Relaxed structures: BeCd4S5

Hydrostatic pressure was applied to BeCd4S5. The atoms and the lattice relaxed at each pressure.

BeCd4S5 (I-4), relaxed in optB88-vdW (Quantum ESPRESSO):
{"group": "I-4", "cell": {"a": 8.97, "c": 5.722}, "sites": [["Be", "2a", 0, 0, 0], ["Cd", "8g", 0.1044, 0.2898, 0.4998], ["S", "2d", 0, 0.5, 0.75], ["S", "8g", 0.0833, 0.8225, 0.2125]]}

BeCd4S5 (I-4), relaxed in r2SCAN+D4 (our DFT code):
{"group": "I-4", "cell": {"a": 8.886, "c": 5.671}, "sites": [["Be", "2a", 0, 0, 0], ["Cd", "8g", 0.1045, 0.29, 0.5], ["S", "2d", 0, 0.5, 0.75], ["S", "8g", 0.0836, 0.8217, 0.2137]]}

BeCd4S5 (I-4), at 0.5 GPa, relaxed in r2SCAN (our DFT code):
{"group": "I-4", "cell": {"a": 8.899, "c": 5.678}, "sites": [["Be", "2a", 0, 0, 0], ["Cd", "8g", 0.1045, 0.2901, 0.5], ["S", "2d", 0, 0.5, 0.75], ["S", "8g", 0.0836, 0.8218, 0.2137]]}

BeCd4S5 (I-4), at 0.5 GPa, relaxed in PBEsol (our DFT code):
{"group": "I-4", "cell": {"a": 8.823, "c": 5.625}, "sites": [["Be", "2a", 0, 0, 0], ["Cd", "8g", 0.1043, 0.29, 0.5001], ["S", "2d", 0, 0.5, 0.75], ["S", "8g", 0.0837, 0.8215, 0.2137]]}

BeCd4S5 (I-4), at 0.5 GPa, relaxed in optB88-vdW (Quantum ESPRESSO):
{"group": "I-4", "cell": {"a": 8.945, "c": 5.709}, "sites": [["Be", "2a", 0, 0, 0], ["Cd", "8g", 0.1044, 0.2897, 0.4997], ["S", "2d", 0, 0.5, 0.75], ["S", "8g", 0.0832, 0.8225, 0.2123]]}

BeCd4S5 (I-4), at 1 GPa, relaxed in r2SCAN (our DFT code):
{"group": "I-4", "cell": {"a": 8.876, "c": 5.666}, "sites": [["Be", "2a", 0, 0, 0], ["Cd", "8g", 0.1045, 0.29, 0.5], ["S", "2d", 0, 0.5, 0.75], ["S", "8g", 0.0835, 0.8218, 0.2135]]}

BeCd4S5 (I-4), at 1 GPa, relaxed in PBEsol (our DFT code):
{"group": "I-4", "cell": {"a": 8.801, "c": 5.613}, "sites": [["Be", "2a", 0, 0, 0], ["Cd", "8g", 0.1043, 0.2899, 0.5001], ["S", "2d", 0, 0.5, 0.75], ["S", "8g", 0.0837, 0.8215, 0.2135]]}

BeCd4S5 (I-4), at 1 GPa, relaxed in optB88-vdW (Quantum ESPRESSO):
{"group": "I-4", "cell": {"a": 8.921, "c": 5.695}, "sites": [["Be", "2a", 0, 0, 0], ["Cd", "8g", 0.1044, 0.2896, 0.4997], ["S", "2d", 0, 0.5, 0.75], ["S", "8g", 0.0831, 0.8226, 0.2122]]}

BeCd4S5 (I-4), at 2 GPa, relaxed in r2SCAN (our DFT code):
{"group": "I-4", "cell": {"a": 8.833, "c": 5.643}, "sites": [["Be", "2a", 0, 0, 0], ["Cd", "8g", 0.1045, 0.2898, 0.4999], ["S", "2d", 0, 0.5, 0.75], ["S", "8g", 0.0834, 0.8218, 0.2132]]}

BeCd4S5 (I-4), at 2 GPa, relaxed in PBEsol (our DFT code):
{"group": "I-4", "cell": {"a": 8.759, "c": 5.591}, "sites": [["Be", "2a", 0, 0, 0], ["Cd", "8g", 0.1043, 0.2897, 0.5001], ["S", "2d", 0, 0.5, 0.75], ["S", "8g", 0.0835, 0.8215, 0.2131]]}

BeCd4S5 (I-4), at 2 GPa, relaxed in optB88-vdW (Quantum ESPRESSO):
{"group": "I-4", "cell": {"a": 8.875, "c": 5.671}, "sites": [["Be", "2a", 0, 0, 0], ["Cd", "8g", 0.1044, 0.2894, 0.4996], ["S", "2d", 0, 0.5, 0.75], ["S", "8g", 0.083, 0.8226, 0.2118]]}

BeCd4S5 (I-4), at 2 GPa, relaxed in r2SCAN+D4 (our DFT code):
{"group": "I-4", "cell": {"a": 8.8, "c": 5.625}, "sites": [["Be", "2a", 0, 0, 0], ["Cd", "8g", 0.1046, 0.2896, 0.4999], ["S", "2d", 0, 0.5, 0.75], ["S", "8g", 0.0833, 0.8218, 0.213]]}
